Relaxed crystal structures

OsSb (P63/mmc), relaxed in r2SCAN:
{"group": "P6_3/mmc", "cell": {"a": 4.216, "c": 5.143}, "sites": [["Os", "2a", 0, 0, 0], ["Sb", "2c", "1/3", "2/3", 0.25]]}
